Relaxed structures from a DFT study of an adatom of Zr on free-standing monolayer 2H-WS2

They can include metastable forms and reference structures, such as a clean host or a free molecule. Learned potentials proposed many of the starting structures, and made any amorphous part.

A slab (S72W36Zr, net moment 4 μB), relaxed in HSE06:
109
Lattice="18.9535 0 0 -9.4768 16.4142 0 0 0 19" pbc="T T F"
S 0.002 1.819 7.108
S 3.165 1.825 7.099
S 6.324 1.825 7.097
S 9.483 1.823 7.102
S 12.641 1.816 7.114
S 15.796 1.806 7.126
S -1.582 4.552 7.105
S 1.579 4.56 7.096
S 4.742 4.561 7.096
S 7.902 4.56 7.1
S 11.059 4.558 7.105
S 14.215 4.556 7.107
S -3.164 7.294 7.102
S -0.003 7.294 7.098
S 3.159 7.296 7.098
S 6.322 7.298 7.106
S 9.475 7.298 7.111
S 12.632 7.297 7.107
S -4.75 10.035 7.109
S -1.583 10.031 7.1
S 1.581 10.033 7.104
S 4.741 10.033 7.113
S 7.898 10.03 7.121
S 11.039 10.042 7.125
S -6.328 12.772 7.114
S -3.161 12.767 7.101
S 0.002 12.766 7.103
S 3.167 12.768 7.12
S -7.886 15.507 7.105
S -4.734 15.504 7.102
S -1.573 15.502 7.1
S 1.589 15.502 7.112
S 4.745 15.497 7.13
S 6.33 12.771 7.16
S 9.445 12.789 7.169
S 7.903 15.478 7.161
W 0.037 0.003 8.669
W 3.17 0.006 8.664
W 6.325 0.002 8.657
W 9.478 0 8.662
W -1.576 2.733 8.672
W 1.586 2.74 8.658
W 4.745 2.739 8.654
W 7.901 2.736 8.657
W 11.057 2.735 8.665
W 14.214 2.738 8.671
W -3.159 5.471 8.662
W 0 5.471 8.657
W 3.159 5.471 8.654
W 6.319 5.469 8.658
W 9.478 5.469 8.663
W 12.636 5.471 8.664
W -4.741 8.208 8.663
W -1.582 8.206 8.658
W 1.577 8.205 8.657
W 4.734 8.201 8.662
W 7.896 8.203 8.674
W 11.056 8.205 8.67
W -3.161 10.943 8.66
W -0.003 10.941 8.659
W 3.156 10.939 8.673
W 6.316 10.921 8.686
W 9.453 10.933 8.694
W 12.63 10.948 8.675
W -7.885 13.712 8.676
W -4.734 13.681 8.662
W -1.58 13.678 8.658
W 1.574 13.676 8.668
W 4.728 13.678 8.699
W 7.867 13.68 8.745
W 3.16 16.412 8.68
W 6.309 16.405 8.699
S 0.016 1.837 10.226
S 3.17 1.833 10.217
S 6.322 1.826 10.214
S 9.476 1.824 10.219
S 12.632 1.829 10.23
S 15.792 1.839 10.235
S -1.576 4.564 10.22
S 1.582 4.563 10.215
S 4.739 4.559 10.214
S 7.897 4.557 10.217
S 11.057 4.559 10.222
S 14.215 4.565 10.224
S -3.159 7.296 10.219
S -0.002 7.294 10.215
S 3.153 7.289 10.216
S 6.313 7.284 10.223
S 9.478 7.286 10.227
S 12.638 7.293 10.224
S -4.737 10.031 10.222
S -1.582 10.029 10.217
S 1.571 10.023 10.22
S 4.721 10.008 10.234
S 11.059 10.021 10.235
S -6.305 12.775 10.229
S -3.156 12.767 10.218
S -0.008 12.763 10.22
S 3.132 12.757 10.238
S -7.872 15.521 10.245
S -4.726 15.508 10.219
S -1.578 15.502 10.217
S 1.571 15.501 10.228
S 7.888 10.011 10.256
S 6.216 12.697 10.342
S 9.522 12.756 10.299
S 4.727 15.503 10.261
S 7.919 15.573 10.301
Zr 7.821 13.681 11.904

A slab (S72W36Zr, net moment 2 μB), relaxed in HSE06:
109
Lattice="18.9535 0 0 -9.4768 16.4142 0 0 0 19" pbc="T T F"
S 3.179 1.835 7.167
S 6.336 1.829 7.182
S 9.495 1.828 7.2
S 12.656 1.824 7.234
S -0.003 1.861 7.194
S -1.591 4.547 7.225
S 14.222 4.543 7.238
S 1.583 4.58 7.184
S 4.752 4.572 7.182
S 7.914 4.569 7.195
S 11.07 4.562 7.216
S -3.166 7.289 7.218
S -0.007 7.294 7.2
S 3.162 7.306 7.188
S 6.331 7.308 7.2
S 9.486 7.306 7.216
S 12.636 7.295 7.224
S -4.747 10.028 7.218
S -1.587 10.027 7.203
S 1.577 10.032 7.198
S 4.74 10.039 7.208
S 7.908 10.048 7.234
S 11.045 10.045 7.238
S -6.335 12.763 7.225
S -3.163 12.76 7.2
S 0 12.763 7.198
S 3.166 12.77 7.22
S -7.866 15.481 7.194
S -4.718 15.495 7.184
S -1.568 15.499 7.188
S 1.587 15.5 7.208
S 15.792 1.78 7.279
S 6.326 12.784 7.268
S 9.438 12.786 7.279
S 4.757 15.5 7.268
S 7.891 15.498 7.343
W 0.07 0.04 8.717
W 3.194 0.021 8.732
W 6.332 0.003 8.742
W 4.754 2.745 8.737
W 7.907 2.741 8.748
W 1.616 2.756 8.732
W 3.169 5.481 8.742
W 6.327 5.477 8.748
W 9.476 0 8.755
W 11.061 2.737 8.774
W 14.219 2.73 8.814
W 17.373 2.729 8.791
W -3.157 5.474 8.785
W 0.005 5.474 8.759
W 9.483 5.475 8.767
W 12.64 5.471 8.784
W -4.737 8.208 8.779
W -1.581 8.207 8.765
W 1.578 8.206 8.752
W 4.738 8.206 8.755
W 7.901 8.21 8.774
W 11.058 8.21 8.784
W -6.315 10.942 8.785
W -3.16 10.942 8.765
W -0.005 10.94 8.757
W 3.15 10.937 8.766
W 6.306 10.93 8.787
W 9.474 10.949 8.814
W -4.734 13.681 8.759
W -1.581 13.677 8.752
W 1.57 13.673 8.766
W 4.718 13.667 8.815
W 11.05 13.68 8.792
W 3.142 16.41 8.787
W 7.855 13.67 8.891
W 6.29 16.382 8.891
S 0.049 1.84 10.301
S 3.184 1.838 10.295
S 6.327 1.829 10.299
S 9.471 1.823 10.316
S 12.619 1.822 10.35
S -1.567 4.57 10.332
S 1.6 4.57 10.303
S 4.748 4.564 10.299
S 7.898 4.559 10.312
S 11.053 4.56 10.333
S -3.152 7.303 10.336
S 0.006 7.296 10.316
S 3.159 7.293 10.308
S 6.314 7.29 10.316
S 9.476 7.292 10.333
S 12.639 7.297 10.34
S -4.729 10.032 10.336
S -1.578 10.031 10.321
S 1.569 10.022 10.317
S 4.718 10.011 10.327
S 7.888 10.017 10.35
S 3.124 12.746 10.341
S -6.303 12.772 10.332
S -3.155 12.771 10.317
S -0.012 12.762 10.317
S -7.859 15.537 10.301
S -4.719 15.515 10.303
S -1.58 15.503 10.308
S 1.552 15.495 10.327
S 15.801 1.837 10.389
S 14.217 4.571 10.351
S 11.067 10.027 10.352
S 6.259 12.699 10.384
S 9.492 12.765 10.389
S 4.651 15.484 10.384
S 7.499 15.272 10.738
Zr 9.344 16.338 11.833

A slab (S72W36Zr, charge -1, net moment 5 μB), relaxed in r2SCAN+rVV10:
109
Lattice="19.0199 0 0 -9.5099 16.4717 0 0 0 19" pbc="T T F"
S -0.001 1.822 7.109
S 3.168 1.826 7.102
S 6.339 1.829 7.096
S 9.512 1.829 7.096
S 12.683 1.825 7.103
S 15.852 1.822 7.109
S -1.585 4.569 7.103
S 1.584 4.575 7.099
S 4.754 4.576 7.097
S 7.925 4.576 7.096
S 11.097 4.575 7.097
S 14.266 4.574 7.1
S -3.17 7.321 7.099
S 0 7.321 7.099
S 3.17 7.322 7.099
S 6.342 7.324 7.102
S 9.508 7.324 7.103
S 12.68 7.322 7.1
S -4.761 10.069 7.104
S -1.585 10.066 7.099
S 1.59 10.069 7.103
S 4.761 10.071 7.109
S 7.925 10.066 7.11
S 11.089 10.071 7.109
S -6.348 12.814 7.109
S -3.172 12.811 7.1
S 0.002 12.811 7.099
S 3.178 12.814 7.109
S 6.355 12.819 7.147
S 7.926 15.54 7.147
S -7.925 15.557 7.11
S -4.759 15.556 7.102
S -1.585 15.555 7.097
S 1.591 15.557 7.102
S 4.758 15.555 7.112
S 9.494 12.821 7.151
W 0.014 0.001 8.681
W 3.171 0 8.67
W 6.342 0 8.66
W 9.509 0 8.66
W 12.681 -0.001 8.67
W 15.841 0.002 8.681
W 1.585 2.748 8.665
W 4.756 2.746 8.66
W 7.925 2.745 8.657
W 11.095 2.746 8.66
W 14.265 2.748 8.666
W 17.435 2.742 8.672
W -3.169 5.491 8.663
W -0.001 5.491 8.662
W 3.169 5.491 8.66
W 6.34 5.489 8.66
W 9.511 5.488 8.66
W 12.681 5.49 8.661
W -4.754 8.236 8.663
W -1.585 8.236 8.661
W 1.584 8.236 8.662
W 4.752 8.233 8.665
W 7.925 8.234 8.67
W 11.097 8.234 8.666
W -3.17 10.981 8.663
W 0 10.981 8.663
W 3.173 10.983 8.672
W 6.346 10.969 8.681
W 9.504 10.967 8.681
W 12.676 10.983 8.673
W -7.916 13.738 8.68
W -4.753 13.725 8.666
W -1.585 13.726 8.661
W 1.582 13.726 8.666
W 4.749 13.733 8.681
W 7.921 13.728 8.715
S 0.007 1.841 10.238
S 3.175 1.834 10.228
S 6.341 1.831 10.221
S 9.509 1.831 10.221
S 12.677 1.833 10.228
S 15.844 1.842 10.239
S -1.585 4.577 10.227
S 1.585 4.58 10.226
S 4.755 4.575 10.223
S 7.925 4.573 10.221
S 11.095 4.575 10.223
S 14.265 4.579 10.226
S -3.169 7.321 10.225
S -0.001 7.321 10.225
S 3.167 7.318 10.226
S 6.339 7.314 10.228
S 9.512 7.314 10.228
S 12.683 7.318 10.226
S -4.754 10.065 10.227
S -1.585 10.065 10.225
S 1.583 10.065 10.227
S 4.748 10.054 10.238
S 11.101 10.055 10.239
S -6.328 12.812 10.239
S -3.167 12.81 10.226
S -0.004 12.81 10.226
S 3.157 12.811 10.239
S -4.749 15.558 10.228
S -1.585 15.557 10.223
S 1.58 15.558 10.228
S 7.925 10.054 10.253
S 6.277 12.774 10.341
S 9.575 12.774 10.344
S -7.914 15.563 10.253
S 4.748 15.561 10.251
S 7.926 15.629 10.341
Zr 7.928 13.725 11.904

A slab (S72W36Zr, charge -1, net moment 3 μB), relaxed in r2SCAN+rVV10:
109
Lattice="19.0199 0 0 -9.5099 16.4717 0 0 0 19" pbc="T T F"
S 0.009 1.832 7.126
S 3.181 1.836 7.1
S 6.351 1.834 7.108
S 9.522 1.83 7.119
S 12.696 1.827 7.143
S -1.592 4.549 7.146
S 1.587 4.583 7.112
S 4.765 4.581 7.107
S 7.936 4.581 7.115
S 11.105 4.575 7.129
S 14.272 4.561 7.144
S -3.174 7.315 7.131
S -0.007 7.315 7.123
S 3.17 7.325 7.115
S 6.346 7.33 7.119
S 9.515 7.328 7.129
S 12.681 7.32 7.135
S -4.762 10.065 7.132
S -1.592 10.062 7.125
S 1.581 10.065 7.121
S 4.755 10.071 7.127
S 7.931 10.08 7.143
S 11.087 10.077 7.144
S -6.366 12.818 7.146
S -3.178 12.808 7.123
S -0.002 12.808 7.121
S 3.174 12.813 7.136
S -7.92 15.562 7.127
S -4.748 15.553 7.113
S -1.581 15.554 7.115
S 1.59 15.553 7.127
S 15.85 1.799 7.17
S 6.343 12.823 7.161
S 9.484 12.825 7.17
S 4.768 15.552 7.161
S 7.925 15.556 7.219
W 0.031 0.019 8.679
W 3.189 0.017 8.667
W 6.347 0.005 8.674
W 9.508 -0.002 8.681
W 7.933 2.748 8.675
W 11.098 2.744 8.692
W 14.269 2.739 8.717
W 17.442 2.711 8.711
W 1.61 2.753 8.667
W 4.767 2.751 8.669
W -3.17 5.492 8.7
W 0.004 5.486 8.687
W 3.178 5.493 8.674
W 6.347 5.495 8.675
W 9.515 5.493 8.686
W 12.683 5.489 8.698
W -4.753 8.236 8.697
W -1.587 8.232 8.689
W 1.581 8.233 8.681
W 4.754 8.234 8.681
W 7.926 8.237 8.691
W 11.096 8.238 8.698
W -6.338 10.979 8.701
W -3.174 10.98 8.689
W -0.005 10.978 8.684
W 3.162 10.976 8.689
W 6.331 10.976 8.702
W 9.507 10.986 8.717
W -4.757 13.731 8.687
W -1.589 13.724 8.681
W 1.578 13.721 8.69
W 4.746 13.72 8.723
W 11.069 13.748 8.712
W 3.162 16.465 8.703
W 7.894 13.718 8.769
W 6.319 16.447 8.77
S 3.188 1.84 10.239
S 6.347 1.836 10.235
S 9.506 1.829 10.245
S 1.599 4.58 10.241
S 4.764 4.577 10.235
S 7.926 4.575 10.24
S 0.002 7.316 10.247
S 3.169 7.317 10.241
S 6.338 7.317 10.245
S 1.577 10.059 10.247
S -3.173 12.814 10.248
S -0.01 12.807 10.248
S -4.744 15.566 10.242
S -1.588 15.557 10.241
S 0.042 1.838 10.28
S 12.671 1.829 10.267
S 15.848 1.833 10.305
S -1.579 4.57 10.255
S 11.093 4.575 10.254
S 14.266 4.58 10.267
S -3.167 7.324 10.261
S 9.509 7.318 10.254
S 12.68 7.32 10.26
S -4.75 10.066 10.262
S -1.587 10.064 10.25
S 4.742 10.053 10.254
S 7.92 10.057 10.266
S 11.1 10.063 10.268
S -6.342 12.819 10.255
S 3.148 12.798 10.263
S 6.3 12.77 10.299
S 9.511 12.806 10.305
S 4.701 15.541 10.299
S -7.899 15.589 10.281
S 1.568 15.55 10.254
S 7.648 15.395 10.574
Zr 9.404 16.416 11.9

A slab (S72W36Zr, charge -1, net moment 1 μB), relaxed in r2SCAN+rVV10:
109
Lattice="19.0199 0 0 -9.5099 16.4717 0 0 0 19" pbc="T T F"
S 0.001 2.042 7.452
S -1.612 4.633 7.53
S 1.613 4.633 7.53
S 0.001 7.358 7.532
S 3.173 1.753 7.647
S 6.324 1.826 7.597
S 9.51 1.832 7.577
S 12.697 1.826 7.597
S 15.848 1.753 7.647
S 4.763 4.558 7.581
S 7.928 4.575 7.583
S 11.093 4.575 7.582
S 14.258 4.558 7.581
S -3.189 7.347 7.553
S 3.19 7.347 7.553
S 6.358 7.329 7.593
S 9.51 7.333 7.611
S 12.662 7.329 7.593
S -4.776 10.082 7.602
S -1.595 10.088 7.558
S 1.596 10.088 7.558
S 4.777 10.082 7.602
S -3.198 12.822 7.605
S 0 12.821 7.567
S 3.199 12.822 7.605
S -1.593 15.553 7.576
S 1.594 15.553 7.576
S 7.957 10.095 7.67
S 11.064 10.095 7.67
S -6.392 12.829 7.731
S 6.393 12.829 7.731
S -4.803 15.553 7.689
S 4.804 15.553 7.689
S -7.912 15.49 7.794
S 7.913 15.49 7.794
S 9.51 12.868 7.851
W 0 0.248 8.996
W 7.924 2.744 9.144
W 11.097 2.744 9.144
W -1.586 2.827 9.095
W 1.588 2.827 9.095
W -3.18 5.524 9.117
W 0.001 5.535 9.091
W 3.181 5.524 9.117
W 6.341 5.487 9.144
W 12.68 5.487 9.143
W -4.753 8.236 9.143
W 4.755 8.236 9.143
W -1.586 8.252 9.109
W 1.587 8.252 9.109
W -3.162 10.979 9.15
W 0 10.986 9.121
W 3.163 10.979 9.15
W -1.579 13.723 9.143
W 1.58 13.723 9.143
W 0 16.467 9.134
W 6.366 0.001 9.164
W 12.655 0.001 9.164
W 4.748 2.743 9.169
W 14.273 2.742 9.169
W 9.51 5.485 9.152
W 7.926 8.227 9.185
W 11.095 8.227 9.185
W 6.327 10.95 9.218
W 12.694 10.95 9.218
W -4.73 13.705 9.234
W 4.731 13.705 9.233
W 9.51 10.966 9.296
W -6.342 16.427 9.327
W 6.344 16.427 9.327
W -7.877 13.688 9.424
W 7.878 13.688 9.424
S 0 1.996 10.645
S 6.348 1.84 10.72
S 9.511 1.826 10.699
S 12.673 1.839 10.719
S -1.585 4.642 10.665
S 1.586 4.642 10.665
S 4.746 4.592 10.702
S 7.923 4.569 10.708
S 11.098 4.569 10.708
S 14.275 4.592 10.701
S -3.156 7.335 10.688
S 0 7.342 10.666
S 3.157 7.335 10.688
S 6.324 7.302 10.717
S 9.511 7.293 10.736
S 12.697 7.302 10.717
S -4.711 10.029 10.733
S 4.712 10.029 10.733
S -1.568 10.059 10.689
S 1.569 10.059 10.689
S -3.115 12.786 10.74
S 0.001 12.802 10.697
S 3.116 12.786 10.74
S -1.556 15.55 10.71
S 1.557 15.55 10.71
S 3.141 1.885 10.751
S 15.881 1.885 10.75
S 7.897 10.011 10.797
S 11.124 10.011 10.797
S -6.226 12.689 10.837
S 6.226 12.689 10.837
S -4.634 15.552 10.781
S 4.635 15.552 10.781
S 9.51 12.741 10.94
S -7.355 15.22 11.314
S 7.355 15.218 11.315
Zr 9.51 16.2 11.548

A slab (S72W36Zr, charge -1, net moment 5 μB), relaxed in HSE06:
109
Lattice="18.9535 0 0 -9.4768 16.4142 0 0 0 19" pbc="T T F"
S -0.001 1.815 7.128
S 3.157 1.82 7.121
S 6.317 1.823 7.115
S 9.478 1.823 7.115
S 12.638 1.819 7.121
S 15.796 1.815 7.128
S -1.579 4.553 7.121
S 1.579 4.558 7.117
S 4.738 4.56 7.115
S 7.898 4.561 7.115
S 11.058 4.56 7.115
S 14.217 4.558 7.117
S -3.159 7.295 7.116
S 0.001 7.295 7.116
S 3.16 7.297 7.117
S 6.321 7.299 7.121
S 9.475 7.299 7.121
S 12.636 7.297 7.117
S -4.743 10.034 7.121
S -1.579 10.031 7.116
S 1.585 10.034 7.121
S 4.746 10.037 7.128
S 7.898 10.031 7.13
S 11.05 10.037 7.128
S -6.326 12.77 7.128
S -3.16 12.766 7.117
S 0.002 12.766 7.117
S 3.168 12.77 7.128
S -7.897 15.502 7.13
S -4.742 15.502 7.121
S -1.579 15.501 7.115
S 1.585 15.502 7.121
S 4.739 15.502 7.131
S 6.335 12.777 7.169
S 9.459 12.777 7.17
S 7.898 15.482 7.169
W 0.015 0.001 8.696
W 3.161 0.001 8.684
W 6.32 0 8.674
W 9.476 0 8.674
W 12.635 0.001 8.685
W 15.781 0.001 8.696
W -1.579 2.733 8.686
W 1.58 2.739 8.679
W 4.74 2.737 8.674
W 7.898 2.736 8.671
W 11.056 2.737 8.674
W 14.215 2.739 8.679
W -3.158 5.472 8.675
W 0 5.472 8.675
W 3.158 5.472 8.674
W 6.317 5.47 8.674
W 9.478 5.47 8.674
W 12.637 5.472 8.674
W -4.737 8.207 8.675
W -1.579 8.207 8.674
W 1.579 8.207 8.675
W 4.736 8.205 8.679
W 7.898 8.205 8.684
W 11.059 8.205 8.679
W -6.32 10.944 8.686
W -3.158 10.942 8.675
W 0 10.942 8.675
W 3.161 10.944 8.686
W 6.325 10.93 8.696
W 9.471 10.929 8.696
W -7.888 13.691 8.696
W -4.735 13.677 8.679
W -1.579 13.678 8.674
W 1.577 13.677 8.679
W 4.731 13.69 8.696
W 7.896 13.679 8.735
S 0.007 1.836 10.246
S 3.164 1.829 10.236
S 6.32 1.824 10.23
S 9.476 1.824 10.23
S 12.632 1.829 10.237
S 15.788 1.836 10.247
S -1.579 4.562 10.235
S 1.58 4.563 10.234
S 4.738 4.56 10.231
S 7.898 4.558 10.23
S 11.057 4.56 10.232
S 14.215 4.564 10.234
S -3.158 7.296 10.233
S -0.001 7.296 10.233
S 3.156 7.293 10.234
S 6.316 7.289 10.236
S 9.479 7.289 10.236
S 12.639 7.293 10.234
S -4.735 10.029 10.235
S -1.579 10.03 10.233
S 1.577 10.029 10.235
S 4.732 10.019 10.246
S 11.064 10.019 10.247
S -6.303 12.766 10.246
S -3.155 12.765 10.234
S -0.003 12.765 10.234
S 3.145 12.766 10.247
S -4.731 15.503 10.236
S -1.579 15.502 10.232
S 1.573 15.504 10.237
S 7.898 10.018 10.263
S -7.886 15.509 10.263
S 4.728 15.508 10.263
S 6.246 12.725 10.359
S 9.55 12.725 10.36
S 7.898 15.585 10.359
Zr 7.898 13.678 11.885

A slab (S72W36Zr, charge -1, net moment 3 μB), relaxed in HSE06:
109
Lattice="18.9535 0 0 -9.4768 16.4142 0 0 0 19" pbc="T T F"
S 0.006 1.842 7.131
S 3.175 1.832 7.115
S 6.333 1.829 7.125
S 9.493 1.826 7.14
S 1.584 4.572 7.126
S 4.751 4.569 7.124
S 7.911 4.567 7.135
S -0.005 7.292 7.138
S 3.162 7.303 7.131
S 6.328 7.307 7.139
S -1.585 10.028 7.141
S 1.578 10.033 7.139
S 4.74 10.04 7.148
S -3.164 12.763 7.139
S 0.001 12.764 7.139
S -7.879 15.499 7.132
S -4.726 15.499 7.127
S -1.571 15.501 7.132
S 1.588 15.499 7.148
S 12.656 1.822 7.167
S 15.798 1.781 7.205
S -1.587 4.539 7.16
S 14.223 4.543 7.167
S 11.069 4.56 7.151
S -3.163 7.289 7.151
S 9.484 7.305 7.151
S 12.637 7.296 7.156
S -4.745 10.03 7.151
S 7.906 10.049 7.167
S 11.046 10.045 7.167
S -6.339 12.77 7.161
S 3.167 12.771 7.16
S 6.327 12.786 7.2
S 9.442 12.79 7.205
S 4.761 15.5 7.2
S 7.895 15.501 7.253
W 0.048 0.029 8.668
W 3.18 0.017 8.676
W 6.328 0.005 8.685
W 9.477 -0.001 8.696
W 1.606 2.746 8.675
W 4.753 2.744 8.68
W 7.906 2.74 8.689
W 11.062 2.736 8.709
W 14.221 2.73 8.739
W 17.385 2.714 8.723
W -3.158 5.473 8.716
W 0.005 5.47 8.697
W 3.168 5.477 8.684
W 6.326 5.477 8.689
W 9.483 5.475 8.702
W 12.641 5.471 8.715
W -4.736 8.209 8.712
W -1.58 8.206 8.701
W 1.578 8.206 8.693
W 4.738 8.207 8.695
W 7.901 8.211 8.709
W 11.059 8.211 8.715
W -6.316 10.943 8.716
W -3.161 10.943 8.702
W -0.004 10.94 8.697
W 3.151 10.938 8.706
W 6.309 10.934 8.723
W 9.475 10.95 8.739
W -4.738 13.683 8.697
W -1.581 13.678 8.693
W 1.572 13.674 8.706
W 4.725 13.671 8.75
W 11.042 13.698 8.723
W 3.148 16.41 8.723
W 7.864 13.684 8.813
W 6.307 16.381 8.814
S 3.178 1.835 10.242
S 6.325 1.83 10.242
S 1.595 4.565 10.245
S 4.748 4.563 10.241
S 3.159 7.293 10.249
S -4.726 15.513 10.246
S -1.582 15.503 10.249
S 0.042 1.827 10.27
S 9.474 1.824 10.255
S 12.627 1.825 10.282
S 15.804 1.834 10.322
S -1.568 4.56 10.264
S 7.899 4.56 10.25
S 11.056 4.561 10.266
S 14.218 4.567 10.281
S -3.153 7.3 10.269
S 0.004 7.292 10.254
S 6.316 7.292 10.255
S 9.478 7.294 10.266
S 12.639 7.297 10.271
S -4.732 10.033 10.269
S -1.58 10.03 10.258
S 1.57 10.023 10.256
S 4.723 10.016 10.266
S 7.893 10.022 10.282
S 11.064 10.029 10.281
S 6.273 12.716 10.318
S -6.312 12.776 10.265
S -3.16 12.771 10.254
S -0.011 12.762 10.257
S 3.131 12.75 10.279
S 9.49 12.768 10.322
S -7.876 15.537 10.272
S 1.559 15.496 10.267
S 4.672 15.488 10.318
S 7.55 15.3 10.669
Zr 9.355 16.348 11.885

A slab (S72W36Zr, charge -2, net moment 2 μB), relaxed in r2SCAN+rVV10:
109
Lattice="19.0199 0 0 -9.5099 16.4717 0 0 0 19" pbc="T T F"
S -3.169 7.339 7.241
S 6.311 1.828 7.338
S 9.492 1.827 7.283
S 12.679 1.823 7.268
S 15.856 1.814 7.286
S 0.048 1.894 7.33
S 4.749 4.548 7.338
S -1.58 4.598 7.26
S 1.606 4.562 7.328
S 7.908 4.569 7.298
S 11.08 4.572 7.267
S 14.262 4.566 7.251
S 0.015 7.321 7.271
S 3.182 7.313 7.301
S 6.338 7.314 7.305
S 9.498 7.323 7.286
S 12.669 7.325 7.26
S -4.759 10.081 7.268
S -1.581 10.076 7.26
S 1.595 10.067 7.276
S 4.766 10.064 7.3
S 7.934 10.076 7.32
S 11.08 10.08 7.305
S -3.189 12.828 7.302
S -0.002 12.813 7.272
S 3.182 12.807 7.287
S 6.366 12.811 7.336
S 1.571 15.548 7.27
S 4.746 15.544 7.29
S 7.894 15.5 7.326
S -1.608 15.557 7.294
S 3.161 1.782 7.43
S -6.362 12.841 7.363
S 9.54 12.833 7.4
S -4.812 15.569 7.392
S -8.047 15.626 7.653
W 11.094 2.741 8.829
W 14.262 2.745 8.827
W -1.571 2.797 8.847
W -3.185 5.518 8.806
W -0.006 5.508 8.849
W 9.504 5.489 8.843
W 12.68 5.487 8.815
W -4.751 8.238 8.813
W -1.583 8.244 8.816
W 1.588 8.243 8.843
W 11.095 8.229 8.842
W -3.16 10.975 8.835
W 0.001 10.981 8.83
W -1.577 13.72 8.849
W 1.582 13.721 8.838
W -0.004 16.463 8.841
W 3.145 16.467 8.835
W 18.71 0.182 8.94
W 4.757 2.744 8.935
W 7.926 2.744 8.867
W 1.608 2.786 8.943
W 3.172 5.504 8.886
W 6.342 5.49 8.874
W 4.757 8.238 8.864
W 7.924 8.229 8.864
W -6.325 10.961 8.863
W 3.169 10.977 8.85
W 6.334 10.969 8.88
W 9.512 10.966 8.905
W -4.742 13.708 8.919
W 4.744 13.727 8.867
W 7.93 13.71 8.93
W 6.321 16.425 8.876
W -3.159 16.462 8.894
W -7.882 13.663 9.013
W -6.298 16.464 9.051
S 9.526 1.824 10.405
S 12.679 1.834 10.389
S 15.834 1.845 10.405
S -1.624 4.633 10.394
S 7.938 4.576 10.423
S 11.104 4.573 10.387
S 14.264 4.582 10.374
S -3.173 7.333 10.376
S -0.011 7.342 10.397
S 3.165 7.346 10.427
S 6.341 7.322 10.429
S 9.519 7.31 10.411
S 12.693 7.309 10.381
S -4.73 10.036 10.398
S 7.917 10.042 10.446
S 11.114 10.029 10.432
S -1.578 10.058 10.389
S 1.576 10.07 10.404
S 4.739 10.062 10.43
S -3.131 12.779 10.428
S 0.008 12.801 10.402
S 3.155 12.807 10.413
S -1.554 15.541 10.423
S 1.575 15.549 10.403
S 4.704 15.557 10.424
S 6.374 1.828 10.46
S 3.183 1.864 10.545
S 1.577 4.649 10.46
S 4.764 4.601 10.461
S -6.264 12.7 10.493
S 6.306 12.788 10.453
S 9.507 12.761 10.516
S -4.645 15.527 10.513
S -0.04 2.084 10.579
S 7.782 15.489 10.605
S -7.483 15.238 10.928
Zr -9.327 16.451 11.759

A slab (S72W36Zr, charge -2, net moment 4 μB), relaxed in r2SCAN+rVV10:
109
Lattice="19.0199 0 0 -9.5099 16.4717 0 0 0 19" pbc="T T F"
S -0.001 1.822 7.102
S 3.167 1.826 7.096
S 6.337 1.829 7.089
S 9.512 1.829 7.088
S 12.683 1.827 7.094
S 15.851 1.822 7.101
S -1.585 4.568 7.096
S 1.583 4.573 7.094
S 4.754 4.575 7.089
S 7.925 4.578 7.089
S 11.095 4.576 7.088
S 14.267 4.574 7.093
S -3.171 7.32 7.093
S 0.001 7.32 7.093
S 3.17 7.323 7.093
S 6.342 7.325 7.095
S 9.508 7.325 7.095
S 12.68 7.323 7.093
S -4.76 10.069 7.097
S -1.585 10.067 7.093
S 1.59 10.069 7.096
S 4.761 10.07 7.1
S 7.926 10.069 7.101
S 11.088 10.07 7.103
S -6.347 12.815 7.103
S -3.172 12.81 7.094
S 0.002 12.81 7.093
S 3.177 12.815 7.1
S 6.351 12.818 7.138
S 9.5 12.817 7.139
S 7.925 15.543 7.14
S -7.927 15.555 7.101
S -4.76 15.556 7.096
S -1.586 15.556 7.089
S 1.589 15.556 7.094
S 4.757 15.556 7.098
W 9.507 -0.001 8.649
W 7.925 2.745 8.647
W 11.094 2.748 8.649
W 6.337 5.489 8.649
W 9.512 5.488 8.649
W 0.015 0.001 8.671
W 6.342 -0.001 8.65
W 12.682 -0.002 8.658
W 15.834 0.001 8.67
W 1.585 2.746 8.657
W 4.755 2.748 8.65
W 14.265 2.746 8.655
W 17.434 2.741 8.663
W -3.167 5.49 8.654
W -0.003 5.49 8.654
W 3.171 5.489 8.651
W 12.678 5.49 8.651
W -4.754 8.238 8.654
W -1.585 8.236 8.653
W 1.584 8.238 8.653
W 4.754 8.235 8.655
W 7.925 8.239 8.66
W 11.097 8.234 8.656
W -6.342 10.982 8.663
W -3.171 10.979 8.654
W 0.002 10.979 8.653
W 3.173 10.983 8.661
W 6.345 10.968 8.67
W 9.504 10.97 8.672
W -7.918 13.738 8.671
W -4.753 13.725 8.657
W -1.585 13.728 8.651
W 1.584 13.726 8.655
W 4.747 13.739 8.668
W 7.927 13.723 8.699
W -6.343 16.47 8.661
S 0.006 1.839 10.227
S 3.174 1.834 10.216
S 6.34 1.83 10.208
S 9.51 1.83 10.207
S 12.675 1.834 10.214
S 15.842 1.838 10.226
S -1.585 4.576 10.216
S 1.585 4.578 10.214
S 4.756 4.575 10.211
S 7.925 4.575 10.207
S 11.094 4.575 10.21
S 14.265 4.578 10.213
S -3.17 7.32 10.213
S 0 7.32 10.214
S 3.168 7.32 10.214
S 6.339 7.315 10.214
S 9.511 7.314 10.215
S 12.683 7.318 10.214
S -4.753 10.065 10.216
S -1.584 10.066 10.213
S 1.584 10.066 10.215
S 4.75 10.056 10.226
S 7.924 10.057 10.239
S 11.099 10.055 10.226
S -6.329 12.813 10.226
S -3.167 12.81 10.214
S -0.002 12.81 10.213
S 3.16 12.813 10.225
S -7.917 15.561 10.241
S -4.749 15.558 10.216
S -1.585 15.558 10.211
S 1.58 15.558 10.214
S 4.746 15.561 10.239
S 6.282 12.777 10.318
S 9.566 12.778 10.319
S 7.925 15.625 10.322
Zr 7.92 13.727 11.912
